Relaxed surfaces of KNbTe2 (P63/mmc)

Miller indices refer to the conventional cell with roughly a = 3.9 Å, c = 17.5 Å. A slab's termination, or an adsorbate's site, needn't be the most stable one. Unless it was free, the lattice is the bulk crystal's, which may come from another functional.

A (10-12) slab (8 K, 8 Nb and 16 Te atoms), relaxed in r2SCAN with the first 12 atoms held:
32
Lattice="3.8723 0 0 0 18.7218 0 0 0 28.0836" pbc="T T F"
Te 0 9.813 12.375
K 1.936 6.958 12.476
K 0 16.319 12.476
Te 0 4.103 12.578
Te 0 13.064 13.622
Nb 0 1.677 14.042
Nb 1.936 11.038 14.042
Te 1.936 18.373 14.462
Te 1.936 8.612 15.505
K 0 5.757 15.607
K 1.936 15.118 15.607
Te 1.936 2.902 15.709
Te 1.936 2.41 8.432
K 0 8.645 8.533
K 1.936 17.67 9.04
Te 1.936 6.083 9.244
Te 1.936 11.215 9.229
Nb 0 4.061 9.647
Te 1.936 14.42 10.516
Nb 0 12.313 10.928
Nb 1.936 2.555 11.254
Te 0 0.556 11.41
Te 1.936 12.159 16.673
Nb 0 10.16 16.829
Nb 1.936 0.402 17.156
Te 0 17.017 17.567
Nb 1.936 8.654 18.436
Te 0 6.632 18.84
Te 0 1.5 18.855
K 0 13.767 19.044
K 1.936 4.07 19.551
Te 0 10.305 19.652
